Relaxed structures: Ru(0001) on ZrC(110) (rock salt structure)

The metal film is strained to fit the substrate, and the learned potential PET-MAD placed it. DFT then relaxed the substrate's upper half and the film's two nearest planes, with the rest of the film rigid.

The substrate's slab alone (20 C and 20 Zr atoms), relaxed in r2SCAN+rVV10:
40
Lattice="0 4.703 0 -13.3021 0 0 0 0 26.0221" pbc="T T F"
C -11.64 0 5.5
C -8.315 0 5.5
C -4.989 0 5.5
C -1.664 0 5.5
Zr -11.637 2.353 5.546
Zr -8.311 2.353 5.546
Zr -4.986 2.353 5.546
Zr -1.66 2.353 5.546
C -9.975 2.353 7.003
C -6.65 2.353 7.003
C -3.324 2.353 7.003
C 0.001 2.353 7.003
Zr -9.976 0.001 7.051
Zr -6.65 0.001 7.051
Zr -3.324 0.001 7.051
Zr 0.001 0.001 7.051
C -11.639 0 8.739
C -8.314 0 8.739
C -4.988 0 8.739
C -1.663 0 8.739
Zr -11.639 2.352 8.739
Zr -8.314 2.352 8.739
Zr -4.988 2.352 8.739
Zr -1.663 2.352 8.739
Zr -6.651 0 10.432
Zr -3.326 0.001 10.433
Zr 0 0 10.432
Zr -9.977 4.701 10.433
C -9.977 2.35 10.466
C -6.65 2.352 10.465
C -3.325 2.352 10.467
C 0 2.352 10.466
Zr -11.639 2.35 11.933
Zr -8.313 2.352 11.934
Zr -4.989 2.352 11.934
Zr -1.662 2.352 11.934
C -8.313 0.144 11.977
C -1.661 0.172 11.975
C -11.636 4.528 11.975
C -4.989 4.544 11.977

The substrate's slab alone (20 C and 20 Zr atoms), relaxed in r2SCAN+rVV10:
40
Lattice="0 4.703 0 -13.3021 0 0 0 0 26.0221" pbc="T T F"
C -11.64 0 5.5
C -8.315 0 5.5
C -4.989 0 5.5
C -1.664 0 5.5
Zr -11.637 2.353 5.546
Zr -8.311 2.353 5.546
Zr -4.986 2.353 5.546
Zr -1.66 2.353 5.546
C -9.975 2.353 7.003
C -6.65 2.353 7.003
C -3.324 2.353 7.003
C 0.001 2.353 7.003
Zr -9.976 0.001 7.051
Zr -6.65 0.001 7.051
Zr -3.324 0.001 7.051
Zr 0.001 0.001 7.051
C -11.639 0 8.739
C -8.314 0 8.739
C -4.988 0 8.739
C -1.663 0 8.739
Zr -11.639 2.352 8.739
Zr -8.314 2.352 8.739
Zr -4.988 2.352 8.739
Zr -1.663 2.352 8.739
Zr -9.976 0.001 10.425
Zr -6.65 0.001 10.425
Zr -3.325 0.001 10.425
Zr 0.001 0.001 10.425
C -13.3 2.353 10.473
C -9.975 2.353 10.473
C -6.649 2.353 10.473
C -3.324 2.353 10.473
Zr -11.636 2.352 11.93
Zr -8.311 2.352 11.93
Zr -4.985 2.352 11.93
Zr -1.66 2.352 11.93
C -11.64 0.001 11.975
C -8.315 0.001 11.975
C -4.989 0.001 11.975
C -1.664 0.001 11.975

The strained film alone (40 Ru atoms), relaxed in r2SCAN+rVV10:
40
Lattice="0 4.703 0 -13.3021 0 0 0 0 26.0221" pbc="T T F"
Ru -11.313 1.651 14.211
Ru -8.653 1.651 14.211
Ru -5.992 1.651 14.211
Ru -3.332 1.651 14.211
Ru -0.672 1.651 14.211
Ru -12.643 4.003 14.211
Ru -9.983 4.003 14.211
Ru -7.323 4.003 14.211
Ru -4.662 4.003 14.211
Ru -2.002 4.003 14.211
Ru -11.313 0.096 16.274
Ru -8.653 0.096 16.274
Ru -5.992 0.096 16.274
Ru -3.332 0.096 16.274
Ru -0.672 0.096 16.274
Ru -12.643 2.448 16.274
Ru -9.983 2.448 16.274
Ru -7.323 2.448 16.274
Ru -4.662 2.448 16.274
Ru -2.002 2.448 16.274
Ru -11.313 1.656 18.399
Ru -8.653 1.656 18.399
Ru -5.992 1.656 18.399
Ru -3.332 1.656 18.399
Ru -0.671 1.656 18.399
Ru -12.643 4.008 18.399
Ru -9.983 4.008 18.399
Ru -7.322 4.008 18.399
Ru -4.662 4.008 18.399
Ru -2.001 4.008 18.399
Ru -11.313 0.089 20.527
Ru -8.653 0.089 20.527
Ru -5.992 0.089 20.527
Ru -3.332 0.089 20.527
Ru -0.671 0.089 20.527
Ru -12.643 2.44 20.527
Ru -9.983 2.44 20.527
Ru -7.322 2.44 20.527
Ru -4.662 2.44 20.527
Ru -2.001 2.44 20.527
